Relaxed structures from a DFT study of Mg on Si's site in Si3N4 (P63/m)

They can include metastable forms and reference structures, such as a clean host or a free molecule. Learned potentials proposed many of the starting structures, and made any amorphous part.

A periodic cell (MgN96Si71, net moment 2 μB), relaxed in HSE06:
168
Lattice="0 -13.173 0 11.4082 -6.5865 0 -3.8027 6.5865 11.6245" pbc="T T T"
N 3.813 -2.198 0.648
Si 10.049 -14.337 0.741
N 5.19 -12.957 0.748
N 1.37 -11.206 0.732
N 8.975 -11.212 0.735
Si -0.215 -10.496 0.733
Si 7.399 -10.496 0.747
N 0.021 -8.785 0.727
N 4.818 -8.756 0.719
N 7.592 -8.782 0.74
Si 1.598 -8.103 0.717
Si 9.181 -8.109 0.742
Si 6.218 -7.733 0.723
N 1.39 -6.383 0.724
N 9.023 -6.387 0.735
N 5.177 -4.632 0.727
Si 3.602 -3.925 0.714
N 1.011 -2.175 0.716
Si 2.422 -1.161 0.717
N 8.706 -15.404 0.77
Si 5.445 -14.693 0.751
N 10.395 -17.59 2.186
Si 7.824 -15.844 2.191
N 6.241 -15.127 2.233
N 2.399 -13.384 2.169
N 10.012 -13.378 2.191
Si 5.177 -12.017 2.202
Si 2.212 -11.655 2.18
Si 9.819 -11.657 2.185
N 3.8 -10.973 2.186
N 6.585 -11 2.191
Si 4.016 -9.258 2.176
N 10.03 -8.56 2.185
N 2.435 -8.549 2.16
N 6.202 -6.791 2.178
Si 1.377 -5.423 2.167
Si 8.986 -5.428 2.181
Si 6.017 -5.067 2.179
N -0.002 -4.384 2.172
N 2.783 -4.403 2.166
N 7.605 -4.389 2.187
Si 0.209 -2.67 2.178
Si 10.03 -14.331 3.642
N 1.374 -11.21 3.63
N 8.981 -11.21 3.637
Si -0.207 -10.5 3.635
Si 7.396 -10.501 3.642
N 0.005 -8.782 3.646
N 4.831 -8.765 3.619
N 7.611 -8.785 3.638
Si 1.597 -8.098 3.605
Si 9.198 -8.104 3.636
Si 6.229 -7.743 3.628
N 1.404 -6.373 3.612
N 9.017 -6.379 3.633
N 5.175 -4.621 3.63
Si 3.595 -3.911 3.62
N 1.022 -2.172 3.627
N 3.805 -2.195 3.613
Si 2.426 -1.154 3.627
N 8.63 -15.348 3.652
Si 5.398 -14.686 3.656
N 5.2 -12.963 3.653
N 2.438 -8.539 5.03
Si 5.18 -12.012 5.099
Si 2.215 -11.652 5.082
N 3.8 -10.973 5.088
N 6.592 -11.007 5.09
Si 4.022 -9.255 5.078
N -1.401 -6.798 5.1
N 6.209 -6.791 5.079
Si 1.377 -5.43 5.063
Si 8.983 -5.427 5.081
Si -1.59 -5.07 5.088
Si 6.016 -5.07 5.081
N -0.002 -4.386 5.074
N 2.78 -4.406 5.071
N 7.604 -4.387 5.089
Si 0.213 -2.672 5.078
Si 7.814 -2.671 5.095
N -1.366 -1.964 5.083
N 6.226 -1.974 5.104
N 2.396 -0.205 5.078
N -1.018 2.181 5.09
N 5.216 -12.973 6.544
N 1.374 -11.22 6.534
N 8.977 -11.205 6.535
Si -0.202 -10.513 6.543
Si 7.391 -10.496 6.54
N 4.904 -8.817 6.5
N 7.628 -8.786 6.54
Si 1.642 -8.107 6.513
Si 9.205 -8.104 6.531
Si 6.247 -7.75 6.526
N 1.39 -6.369 6.516
N 8.997 -6.385 6.527
N 5.171 -4.625 6.531
Si 3.597 -3.909 6.517
N 1.015 -2.169 6.534
N 3.789 -2.194 6.524
Si 5.378 -1.521 6.54
Si 2.415 -1.146 6.535
N 8.617 -15.349 6.557
N 0.01 -8.786 6.614
Si -1.381 -7.748 6.552
N 2.54 -8.607 7.799
Si 1.372 -5.372 7.93
Si 5.2 -12.035 8.001
N 3.831 -11.004 7.998
N 6.602 -11.013 7.995
Si 4.05 -9.279 7.953
N -1.422 -6.786 8.002
N 6.193 -6.804 7.987
Si -1.605 -5.055 7.987
Si 5.995 -5.084 7.989
N -0.021 -4.368 7.962
N 2.79 -4.4 7.977
N 7.584 -4.398 7.99
Si 0.203 -2.651 7.985
Si 7.768 -2.682 7.986
N 6.187 -1.996 7.988
N -1.373 -1.95 7.99
N 2.386 -0.199 7.99
Si -2.455 1.139 7.98
Si 2.233 1.538 7.986
N -1.028 2.123 7.975
Si 7.39 -10.496 9.448
N -0.218 -8.864 9.442
N 4.836 -8.794 9.446
N 7.605 -8.785 9.445
Mg 1.648 -8.212 9.444
Si 6.21 -7.756 9.446
Si -1.522 -7.724 9.446
N 1.368 -6.213 9.444
N -2.424 -4.608 9.446
N 5.157 -4.634 9.445
Si 3.584 -3.907 9.444
N 1.017 -2.178 9.44
N 3.788 -2.196 9.445
Si -2.223 -1.517 9.438
Si 2.417 -1.146 9.442
N -2.421 0.204 9.439
N 1.379 1.991 9.443
Si -0.249 2.571 9.441
N -2.913 4.455 9.448
Si 5.381 -1.533 9.452
N 5.238 0.186 9.451
Si 5.2 -12.036 10.901
N 3.832 -11.004 10.898
N 6.601 -11.012 10.902
Si 4.05 -9.279 10.94
N -1.423 -6.786 10.89
N 6.192 -6.804 10.905
Si -1.605 -5.055 10.904
Si 5.995 -5.084 10.901
N -0.022 -4.368 10.924
N 2.79 -4.401 10.912
N 7.584 -4.397 10.897
Si 0.203 -2.651 10.894
Si 7.768 -2.682 10.911
N 6.188 -1.995 10.917
N -1.374 -1.95 10.885
N 2.387 -0.199 10.893
Si -2.455 1.14 10.897
Si 2.233 1.538 10.9
N -1.028 2.124 10.906
Si 1.371 -5.372 10.959
N 2.541 -8.606 11.089

A periodic cell (MgN96Si71, charge -1, net moment 1 μB), relaxed in HSE06:
168
Lattice="0 -13.173 0 11.4082 -6.5865 0 -3.8027 6.5865 11.6245" pbc="T T T"
N 8.621 -15.345 0.726
Si 5.393 -14.689 0.728
Si 10.026 -14.326 0.731
N 5.218 -12.964 0.724
N 1.372 -11.195 0.716
N 8.977 -11.2 0.721
Si -0.21 -10.492 0.725
Si 7.392 -10.494 0.719
N 0 -8.775 0.735
N 4.82 -8.772 0.738
N 7.604 -8.779 0.707
Si 1.595 -8.104 0.731
Si 9.197 -8.106 0.719
Si 6.215 -7.743 0.745
N 1.414 -6.377 0.729
N 9.023 -6.381 0.726
N 5.178 -4.61 0.742
Si 3.594 -3.909 0.735
N 1.014 -2.183 0.715
N 3.8 -2.192 0.736
Si 2.41 -1.155 0.702
N 2.378 -13.38 2.125
N 10.384 -17.574 2.176
Si 7.815 -15.851 2.176
N 6.227 -15.144 2.182
N 9.99 -13.372 2.178
Si 5.183 -12.015 2.176
Si 2.204 -11.653 2.175
Si 9.815 -11.647 2.176
N 3.801 -10.981 2.185
N 6.583 -10.991 2.169
Si 4.01 -9.265 2.187
N 10.029 -8.563 2.168
N 2.432 -8.547 2.182
N 6.202 -6.791 2.193
Si 1.381 -5.427 2.182
Si 8.991 -5.432 2.179
Si 6.015 -5.068 2.185
N -0.002 -4.391 2.163
N 2.789 -4.405 2.19
N 7.606 -4.393 2.18
Si 0.214 -2.672 2.181
N 8.635 -15.36 3.622
Si 5.401 -14.679 3.638
Si 10.021 -14.319 3.629
N 5.24 -12.958 3.627
N 8.968 -11.213 3.625
N 1.383 -11.107 3.596
Si -0.212 -10.475 3.624
Si 7.388 -10.505 3.629
N -0.009 -8.76 3.635
N 7.603 -8.792 3.61
N 4.819 -8.744 3.632
Si 1.591 -8.105 3.633
Si 9.193 -8.115 3.623
Si 6.233 -7.749 3.632
N 1.409 -6.381 3.627
N 9.025 -6.385 3.627
N 5.188 -4.619 3.645
Si 3.598 -3.913 3.646
N 1.018 -2.186 3.626
Si 2.402 -1.114 3.616
N 3.806 -2.19 3.698
N 2.452 -0.068 4.883
Si 2.224 -11.613 5.046
N -0.017 -4.419 5.039
Si 5.158 -12.005 5.081
N 6.582 -10.997 5.083
N 3.819 -10.925 5.093
Si 4.022 -9.227 5.093
N 2.431 -8.532 5.088
N -1.432 -6.799 5.085
N 6.238 -6.809 5.08
Si 1.364 -5.436 5.082
Si 9.011 -5.443 5.085
Si -1.6 -5.073 5.079
Si 6.041 -5.095 5.082
N 2.799 -4.448 5.087
N 7.624 -4.404 5.083
Si 0.198 -2.689 5.1
Si 7.843 -2.693 5.077
N -1.403 -1.994 5.064
N 6.276 -1.952 5.073
N -1.005 2.177 5.082
N 8.639 -15.371 6.535
N 5.216 -12.964 6.538
N 1.4 -11.181 6.54
N 8.976 -11.211 6.535
Si -0.185 -10.506 6.54
Si 7.392 -10.503 6.536
N 0.002 -8.782 6.539
N 7.612 -8.79 6.539
N 4.823 -8.712 6.543
Si 1.59 -8.101 6.541
Si 9.213 -8.126 6.539
Si -1.379 -7.748 6.533
Si 6.249 -7.74 6.545
N 1.393 -6.379 6.539
N 9.04 -6.391 6.539
N 5.201 -4.725 6.541
Si 3.627 -4.022 6.539
N 0.907 -2.279 6.538
N 3.96 -2.317 6.537
Si 5.489 -1.496 6.536
Mg 2.394 -1.051 6.538
Si 5.159 -12.005 7.994
N 6.582 -10.996 7.989
N 3.82 -10.924 7.991
Si 4.022 -9.226 7.991
N 2.431 -8.533 7.994
N -1.432 -6.8 7.981
N 6.238 -6.808 8.01
Si 1.364 -5.436 7.996
Si -1.601 -5.074 7.992
Si 6.04 -5.095 8.001
N -0.017 -4.42 8.035
N 2.799 -4.448 7.991
N 7.623 -4.404 7.991
Si 0.198 -2.69 7.978
Si 7.843 -2.693 7.993
N -1.402 -1.993 8.012
N 6.276 -1.952 8
Si -2.397 1.143 7.993
Si 2.224 1.561 8.033
N -1.005 2.177 7.998
N 2.451 -0.068 8.192
Si 7.389 -10.504 9.443
N -0.009 -8.762 9.446
Si 1.59 -8.106 9.449
Si -1.388 -7.734 9.435
N -2.44 -4.626 9.443
N 5.186 -4.62 9.438
Si 3.597 -3.913 9.433
N 3.805 -2.19 9.374
Si 5.4 -1.506 9.435
N 5.24 0.215 9.449
N -2.774 4.396 9.447
N 7.603 -8.79 9.468
N 4.818 -8.739 9.454
Si 6.235 -7.747 9.46
N 1.411 -6.383 9.451
N 1.019 -2.187 9.45
Si -2.214 -1.528 9.454
Si 2.401 -1.114 9.459
N -2.384 0.202 9.452
N 1.384 2.067 9.484
Si -0.211 2.697 9.457
Si 5.185 -12.015 10.899
N 3.804 -10.978 10.903
N 6.581 -10.988 10.901
Si 4.01 -9.261 10.898
N 2.429 -8.549 10.904
N -1.419 -6.789 10.88
N 6.201 -6.789 10.906
Si 1.379 -5.428 10.896
Si -1.594 -5.063 10.893
Si 6.014 -5.066 10.898
N -0.002 -4.392 10.91
N 2.788 -4.407 10.888
N 7.604 -4.395 10.891
Si 0.216 -2.674 10.897
Si 7.813 -2.681 10.894
N -1.375 -1.972 10.908
N 6.226 -1.974 10.888
N 2.379 -0.205 10.95
Si -2.419 1.156 10.9
Si 2.206 1.521 10.904
N -1.022 2.184 10.907

A periodic cell (MgN96Si71, charge -1, net moment 1 μB), relaxed in HSE06:
168
Lattice="0 -13.173 0 11.4082 -6.5865 0 -3.8027 6.5865 11.6245" pbc="T T T"
Si 5.44 -14.694 0.74
Si 10.046 -14.337 0.738
N 5.2 -12.961 0.731
N 1.372 -11.202 0.732
N 8.972 -11.208 0.733
Si -0.21 -10.496 0.73
Si 7.388 -10.491 0.735
N 0.021 -8.783 0.727
N 7.599 -8.775 0.749
N 4.818 -8.745 0.725
Si 1.601 -8.102 0.716
Si 9.186 -8.111 0.742
Si 6.222 -7.732 0.725
N 1.39 -6.381 0.728
N 9.035 -6.388 0.735
N 5.171 -4.644 0.73
Si 3.601 -3.922 0.716
N 1.011 -2.18 0.719
N 3.805 -2.198 0.656
Si 2.418 -1.157 0.714
N 8.703 -15.403 0.766
N 10.395 -17.588 2.185
Si 7.818 -15.843 2.186
N 6.237 -15.129 2.231
N 2.394 -13.383 2.169
N 10.007 -13.378 2.188
Si 5.181 -12.021 2.178
Si 2.214 -11.652 2.177
Si 9.815 -11.655 2.181
N 3.802 -10.974 2.191
N 6.584 -10.995 2.189
Si 4.017 -9.259 2.175
N 10.033 -8.56 2.187
N 2.435 -8.548 2.161
N 6.207 -6.79 2.182
Si 1.376 -5.424 2.175
Si 8.987 -5.428 2.179
Si 6.015 -5.068 2.18
N -0.004 -4.386 2.172
N 2.782 -4.403 2.169
N 7.604 -4.39 2.184
Si 0.21 -2.673 2.179
N 8.629 -15.351 3.648
Si 10.028 -14.33 3.64
N 5.203 -12.96 3.644
N 1.373 -11.209 3.63
N 8.981 -11.208 3.635
Si -0.207 -10.498 3.634
Si 7.394 -10.501 3.637
N 0.004 -8.78 3.642
N 4.829 -8.762 3.622
N 7.611 -8.784 3.641
Si 1.597 -8.095 3.608
Si 9.199 -8.105 3.637
Si 6.228 -7.744 3.63
N 1.404 -6.371 3.62
N 9.018 -6.379 3.632
N 5.173 -4.622 3.632
Si 3.592 -3.91 3.625
N 1.022 -2.173 3.627
N 3.805 -2.194 3.612
Si 2.426 -1.153 3.625
Si 5.397 -14.682 3.651
N 2.434 -8.541 5.031
Si 5.181 -12.011 5.092
Si 2.213 -11.652 5.082
N 3.8 -10.973 5.09
N 6.592 -11.004 5.087
Si 4.016 -9.254 5.081
N -1.408 -6.797 5.096
N 6.207 -6.791 5.081
Si 1.381 -5.434 5.087
Si 8.983 -5.427 5.081
Si -1.588 -5.067 5.088
Si 6.011 -5.069 5.084
N 0 -4.388 5.069
N 2.78 -4.402 5.073
N 7.602 -4.389 5.086
Si 0.216 -2.675 5.082
Si 7.813 -2.673 5.091
N -1.365 -1.964 5.083
N 6.228 -1.974 5.099
N 2.4 -0.203 5.075
N -1.019 2.181 5.088
N 5.228 -12.973 6.538
N 1.368 -11.231 6.532
N 8.979 -11.201 6.533
Si -0.203 -10.51 6.543
Si 7.395 -10.497 6.538
N 4.9 -8.815 6.502
N 7.628 -8.784 6.54
Si 1.636 -8.108 6.521
Si 9.207 -8.104 6.535
Si 6.245 -7.751 6.529
N 1.4 -6.374 6.532
N 8.999 -6.383 6.527
N 5.168 -4.621 6.532
Si 3.586 -3.902 6.529
N 1.015 -2.158 6.531
N 3.795 -2.187 6.515
Si 5.382 -1.522 6.538
Si 2.419 -1.144 6.534
N 8.616 -15.355 6.551
N 0.002 -8.786 6.604
Si -1.386 -7.745 6.552
N 2.517 -8.674 7.789
N -0.017 -4.361 7.945
Si 5.209 -12.041 7.999
N 3.839 -11.016 7.999
N 6.605 -11.011 7.994
Si 4.041 -9.291 7.952
N -1.449 -6.785 7.993
N 6.191 -6.803 7.988
Si 1.374 -5.411 8.005
Si 5.99 -5.081 7.991
Si -1.588 -5.049 7.987
N 2.777 -4.373 7.97
N 7.584 -4.399 7.989
Si 0.209 -2.662 7.984
Si 7.777 -2.682 7.987
N 6.195 -1.996 7.986
N -1.371 -1.945 7.991
N 2.396 -0.2 7.989
Si -2.452 1.142 7.982
Si 2.234 1.537 7.987
N -1.027 2.129 7.978
Si 7.399 -10.498 9.446
N -0.185 -8.856 9.443
N 4.827 -8.793 9.446
N 7.604 -8.782 9.445
Mg 1.695 -8.132 9.444
Si 6.205 -7.758 9.446
Si -1.495 -7.715 9.445
N 1.375 -6.231 9.444
N -2.419 -4.602 9.445
N 5.155 -4.631 9.445
Si 3.566 -3.915 9.444
N 1.014 -2.166 9.441
N 3.791 -2.196 9.445
Si -2.219 -1.516 9.439
Si 2.418 -1.148 9.442
N -2.421 0.206 9.44
N 5.253 0.181 9.448
N 1.375 1.966 9.443
Si -0.238 2.582 9.442
N -2.891 4.447 9.447
Si 5.382 -1.54 9.45
Si 5.209 -12.042 10.897
N 3.84 -11.017 10.896
N 6.605 -11.011 10.9
Si 4.041 -9.291 10.939
N -1.45 -6.785 10.897
N 6.19 -6.803 10.904
Si 1.373 -5.411 10.883
Si 5.991 -5.081 10.899
Si -1.588 -5.048 10.902
N -0.018 -4.36 10.941
N 2.777 -4.374 10.918
N 7.584 -4.398 10.897
Si 0.208 -2.662 10.897
Si 7.778 -2.682 10.907
N 6.195 -1.996 10.915
N -1.371 -1.944 10.886
N 2.397 -0.2 10.895
Si -2.452 1.143 10.899
Si 2.234 1.536 10.9
N -1.027 2.129 10.905
N 2.518 -8.673 11.098

A periodic cell (MgN96Si71, charge -2), relaxed in HSE06:
168
Lattice="0 -13.173 0 11.4082 -6.5865 0 -3.8027 6.5865 11.6245" pbc="T T T"
N 8.626 -15.349 0.723
Si 5.393 -14.691 0.727
Si 10.026 -14.325 0.73
N 5.213 -12.966 0.725
N 1.372 -11.191 0.713
N 8.976 -11.2 0.722
Si -0.211 -10.493 0.723
Si 7.389 -10.493 0.721
N -0.001 -8.776 0.736
N 4.821 -8.772 0.74
N 7.603 -8.779 0.736
Si 1.595 -8.105 0.731
Si 9.197 -8.109 0.72
N 1.411 -6.379 0.728
N 9.022 -6.382 0.726
N 5.178 -4.604 0.745
Si 3.592 -3.907 0.735
N 1.018 -2.188 0.716
N 3.8 -2.192 0.706
Si 2.412 -1.155 0.698
Si 6.217 -7.741 0.751
N 2.369 -13.376 2.116
N 10.385 -17.577 2.175
Si 7.816 -15.851 2.175
N 6.236 -15.14 2.176
N 9.989 -13.373 2.177
Si 5.181 -12.02 2.181
Si 2.203 -11.654 2.174
Si 9.815 -11.646 2.175
N 3.8 -10.981 2.183
N 6.582 -10.995 2.172
Si 4.011 -9.267 2.187
N 10.031 -8.563 2.17
N 2.432 -8.547 2.182
N 6.199 -6.789 2.198
Si 1.383 -5.427 2.182
Si 8.989 -5.433 2.178
Si 6.011 -5.064 2.192
N -0.002 -4.392 2.162
N 2.788 -4.412 2.186
N 7.606 -4.393 2.178
Si 0.217 -2.673 2.183
N 8.643 -15.368 3.618
Si 5.396 -14.689 3.639
Si 10.022 -14.321 3.629
N 5.237 -12.961 3.626
N 8.969 -11.214 3.625
N 1.383 -11.107 3.596
Si -0.211 -10.477 3.624
Si 7.386 -10.507 3.631
N -0.006 -8.762 3.633
N 7.602 -8.793 3.617
N 4.82 -8.747 3.633
Si 1.592 -8.103 3.634
Si 9.193 -8.117 3.625
Si 6.233 -7.748 3.636
N 1.405 -6.383 3.626
N 9.023 -6.386 3.626
N 5.185 -4.615 3.647
Si 3.592 -3.898 3.649
N 1.019 -2.185 3.624
N 3.805 -2.187 3.6
Si 2.415 -1.12 3.607
N 2.443 -0.079 4.88
Si 2.224 -11.628 5.047
N -0.013 -4.417 5.04
Si 5.158 -12.021 5.089
N 6.581 -11 5.084
N 3.819 -10.932 5.092
Si 4.022 -9.235 5.094
N 2.434 -8.532 5.088
N -1.433 -6.8 5.084
N 6.24 -6.808 5.081
Si 1.38 -5.427 5.083
Si 9.005 -5.44 5.085
Si -1.594 -5.072 5.078
Si 6.03 -5.089 5.09
N 2.798 -4.443 5.086
N 7.621 -4.402 5.081
Si 0.206 -2.684 5.102
Si 7.833 -2.684 5.076
N -1.403 -1.995 5.065
N 6.287 -1.938 5.066
N -1.004 2.173 5.082
N 8.644 -15.378 6.534
N 5.214 -12.973 6.538
N 1.402 -11.184 6.54
N 8.977 -11.211 6.534
Si -0.183 -10.509 6.539
Si 7.391 -10.506 6.536
N 0.005 -8.783 6.536
N 7.612 -8.792 6.542
N 4.824 -8.717 6.542
Si 1.591 -8.097 6.54
Si 9.214 -8.126 6.539
Si -1.381 -7.752 6.532
Si 6.248 -7.739 6.545
N 1.392 -6.378 6.539
N 9.038 -6.391 6.539
N 5.191 -4.738 6.542
Si 3.635 -3.931 6.54
N 0.904 -2.259 6.539
N 3.972 -2.324 6.536
Si 5.42 -1.547 6.536
Mg 2.467 -1.093 6.538
Si 5.159 -12.021 7.987
N 6.581 -10.998 7.989
N 3.82 -10.931 7.992
Si 4.022 -9.234 7.99
N 2.434 -8.532 7.993
N -1.433 -6.801 7.979
N 6.24 -6.808 8.011
Si 1.38 -5.427 7.995
Si -1.595 -5.073 7.989
Si 6.029 -5.089 7.994
N -0.013 -4.418 8.034
N 2.798 -4.442 7.993
N 7.62 -4.403 7.993
Si 0.206 -2.685 7.976
Si 7.832 -2.685 7.993
N -1.403 -1.994 8.013
N 6.286 -1.939 8.007
Si -2.404 1.147 7.992
Si 2.224 1.546 8.033
N -1.003 2.172 7.997
N 2.442 -0.079 8.196
Si 7.387 -10.506 9.441
N -0.006 -8.763 9.437
Si 1.591 -8.104 9.447
Si -1.388 -7.737 9.432
N -2.44 -4.626 9.441
N 5.182 -4.618 9.439
Si 3.591 -3.898 9.431
Si 5.395 -1.516 9.434
N -2.765 4.388 9.449
N 7.603 -8.792 9.47
N 4.82 -8.743 9.452
Si 6.235 -7.747 9.459
N 1.406 -6.383 9.451
N 1.019 -2.185 9.454
N 3.804 -2.187 9.473
Si -2.213 -1.529 9.453
Si 2.414 -1.12 9.469
N -2.386 0.201 9.451
N 5.238 0.213 9.45
N 1.385 2.067 9.485
Si -0.21 2.695 9.455
Si 5.183 -12.019 10.895
N 3.803 -10.978 10.905
N 6.581 -10.99 10.9
Si 4.011 -9.262 10.896
N 2.433 -8.546 10.901
N -1.423 -6.788 10.876
N 6.2 -6.789 10.905
Si 1.381 -5.43 10.896
Si -1.594 -5.063 10.891
Si 6.01 -5.063 10.893
N -0.003 -4.393 10.911
N 2.787 -4.413 10.893
N 7.604 -4.396 10.893
Si 0.218 -2.675 10.896
Si 7.815 -2.681 10.894
N -1.375 -1.973 10.908
N 6.233 -1.971 10.895
Si -2.42 1.155 10.899
Si 2.204 1.521 10.908
N -1.021 2.178 10.905
N 2.371 -0.201 10.959
